Relaxed point defects in SiCo3MnNb (R3m)

Each is one defect in a periodic cell, named by the atoms that it adds and removes. Nearby atoms may have rearranged, and its site needn't be the most stable one. Unless it was free, the lattice is the bulk crystal's, which may come from another functional.

One Nb vacancy (Co24Mn8Nb7Si8, net moment 56 μB), relaxed in r2SCAN:
47
Lattice="-4.7764 2.7577 7.5006 -4.7764 -2.7577 -7.5006 0 -5.5153 7.5006" pbc="T T T"
Co -4.776 -4.129 -5.625
Co -5.963 -2.079 -5.622
Co -3.588 -2.079 -5.622
Mn -4.776 -2.753 -3.184
Co -5.944 -4.835 -1.89
Co -3.607 -4.835 -1.89
Co -7.152 -2.744 -1.881
Co -2.399 -2.744 -1.881
Co -8.353 -0.7 -1.87
Co -5.978 -0.72 -1.887
Co -3.573 -0.72 -1.887
Co -1.198 -0.7 -1.87
Co -4.776 -2.8 -0.39
Si -7.093 -4.116 -0.011
Si -2.458 -4.116 -0.011
Si -4.776 -0.26 0.065
Mn -4.776 -5.486 0.432
Mn -7.137 -1.42 0.435
Mn -2.414 -1.42 0.435
Co -7.156 -5.507 1.856
Co -2.395 -5.507 1.856
Co -8.324 -3.467 1.853
Co -1.227 -3.467 1.853
Co -5.932 -3.359 1.855
Co -3.619 -3.359 1.855
Co -5.924 0.59 1.863
Co -3.627 0.59 1.863
Nb -4.776 -5.508 3.247
Nb -7.194 -1.369 3.255
Nb -2.357 -1.369 3.255
Si -4.776 -2.716 3.755
Mn -7.166 -4.144 4.185
Mn -2.385 -4.144 4.185
Mn -4.776 -0.013 4.172
Co -4.776 -4.167 5.647
Co -5.968 -2.088 5.644
Co -3.583 -2.088 5.644
Nb -7.119 -4.154 7.034
Nb -2.432 -4.154 7.034
Nb -4.776 -0.017 7.016
Si -4.776 2.756 7.499
Mn -4.776 -2.763 7.959
Nb -4.776 -2.765 10.742
Si -7.129 -4.13 11.23
Si -2.422 -4.13 11.23
Si -4.776 -0.027 11.223
Co -4.776 -1.377 13.123

One Mn vacancy (Co24Mn7Nb8Si8, net moment 49.6 μB), relaxed in r2SCAN:
47
Lattice="-4.7764 2.7577 7.5006 -4.7764 -2.7577 -7.5006 0 -5.5153 7.5006" pbc="T T T"
Si -4.78 -2.757 -7.486
Si -7.099 -1.417 -3.767
Co -4.744 -2.777 -3.291
Co -4.774 -6.882 -1.869
Co -5.953 -4.821 -1.872
Co -7.149 -2.761 -1.874
Co -8.332 -0.706 -1.874
Co -5.96 -0.703 -1.874
Co -3.578 -0.708 -1.872
Co -1.204 -0.698 -1.869
Nb -4.775 -2.759 -0.535
Si -7.16 -4.144 0.017
Si -4.768 -0.002 0.017
Mn -4.747 -5.493 0.44
Mn -2.394 -1.417 0.44
Mn -7.162 -1.381 0.472
Co -3.697 -7.562 1.9
Co -7.097 -5.58 1.868
Co -8.34 -3.457 1.889
Co -5.981 -3.468 1.882
Co -3.569 -3.455 1.882
Co -4.764 -1.36 1.882
Co -0.077 -1.292 1.9
Co -5.953 0.677 1.889
Co -3.493 0.662 1.868
Nb -4.766 -5.555 3.289
Nb -7.209 -1.354 3.298
Nb -2.349 -1.369 3.289
Si -4.774 -2.76 3.747
Si -9.536 -2.747 3.757
Si -7.166 1.357 3.757
Mn -7.163 -4.144 4.202
Mn -2.392 -4.135 4.222
Mn -4.77 0.001 4.202
Co -4.763 -4.127 5.639
Co -8.353 -2.068 5.63
Co -5.942 -2.085 5.644
Co -3.585 -2.086 5.639
Co -7.163 -0.006 5.63
Nb -7.157 -4.152 7.045
Nb -4.76 -0.001 7.045
Nb -2.393 -4.134 7.055
Si -7.154 -1.386 7.516
Mn -4.767 -2.764 7.977
Co -7.151 -2.76 9.393
Co -5.962 -0.701 9.393
Nb -4.758 -2.769 10.784

One Co vacancy (Co23Mn8Nb8Si8, net moment 51.5 μB), relaxed in r2SCAN:
47
Lattice="-4.7764 2.7577 7.5006 -4.7764 -2.7577 -7.5006 0 -5.5153 7.5006" pbc="T T T"
Co -4.776 -4.128 -5.613
Co -5.963 -2.08 -5.615
Co -3.601 -2.071 -5.622
Si -4.772 -5.518 -3.737
Si -7.169 -1.376 -3.742
Mn -4.784 -2.777 -3.297
Co -4.776 -6.89 -1.861
Co -5.962 -4.831 -1.865
Co -3.586 -4.828 -1.861
Co -7.162 -2.729 -1.871
Co -2.457 -2.671 -1.86
Co -8.351 -0.695 -1.871
Co -5.893 -0.708 -1.89
Nb -4.782 -2.779 -0.478
Si -4.736 -0.023 -0.015
Mn -4.778 -5.515 0.476
Mn -7.172 -1.372 0.45
Mn -2.392 -1.377 0.453
Co -7.163 -5.503 1.883
Co -2.395 -5.498 1.878
Co -8.347 -3.454 1.88
Co -5.981 -3.455 1.883
Co -1.201 -3.452 1.887
Co -3.568 -3.447 1.885
Co -4.78 -1.368 1.878
Co -5.965 0.686 1.875
Co -3.594 0.687 1.878
Nb -4.801 -5.501 3.286
Nb -7.154 -1.366 3.282
Nb -2.388 -1.379 3.275
Si -2.421 -6.875 3.767
Si -4.781 -2.756 3.759
Mn -7.175 -4.13 4.216
Mn -2.375 -4.12 4.204
Mn -4.78 0.002 4.212
Co -1.303 -6.189 5.641
Co -4.722 -4.194 5.611
Co -5.962 -2.073 5.629
Co -3.606 -2.085 5.63
Nb -7.156 -4.141 7.025
Nb -2.372 -4.121 7.023
Nb -4.777 0.001 7.016
Si -7.151 -1.362 7.501
Si -2.393 -1.376 7.498
Si -4.784 2.738 7.501
Mn -4.786 -2.755 7.951
Nb -4.782 -2.774 10.782

One Si vacancy (Co24Mn8Nb8Si7, net moment 55 μB), relaxed in r2SCAN:
47
Lattice="-4.7764 2.7577 7.5006 -4.7764 -2.7577 -7.5006 0 -5.5153 7.5006" pbc="T T T"
Co -4.776 -4.087 -5.687
Co -5.928 -2.093 -5.687
Co -3.625 -2.093 -5.687
Si -4.776 -5.515 -3.745
Si -7.165 -1.379 -3.745
Si -2.388 -1.379 -3.745
Mn -4.776 -2.758 -3.308
Co -5.952 -4.838 -1.867
Co -3.601 -4.838 -1.867
Co -7.166 -2.736 -1.867
Co -2.387 -2.736 -1.867
Co -5.99 -0.699 -1.867
Co -3.563 -0.699 -1.867
Co -4.776 -6.929 -1.809
Co -8.389 -0.672 -1.809
Co -1.164 -0.672 -1.809
Nb -4.776 -2.758 -0.488
Si -7.163 -4.136 0.002
Si -2.389 -4.136 0.002
Si -4.776 -0.001 0.002
Mn -4.776 -5.492 0.46
Mn -7.144 -1.391 0.46
Mn -2.408 -1.391 0.46
Co -7.152 -5.511 1.877
Co -2.4 -5.511 1.877
Co -5.983 -3.454 1.885
Co -3.57 -3.454 1.885
Co -8.349 -3.439 1.877
Co -1.204 -3.439 1.877
Co -4.776 -1.364 1.885
Co -5.973 0.677 1.877
Co -3.58 0.677 1.877
Nb -4.776 -5.518 3.263
Nb -7.167 -1.378 3.263
Nb -2.386 -1.378 3.263
Si -4.776 -2.758 3.756
Mn -7.162 -4.135 4.214
Mn -2.391 -4.135 4.214
Mn -4.776 -0.003 4.214
Co -4.776 -4.127 5.634
Co -5.962 -2.073 5.634
Co -3.59 -2.073 5.634
Nb -7.19 -4.151 7.022
Nb -2.363 -4.151 7.022
Nb -4.776 0.029 7.022
Mn -4.776 -2.758 7.967
Nb -4.776 -2.758 10.773
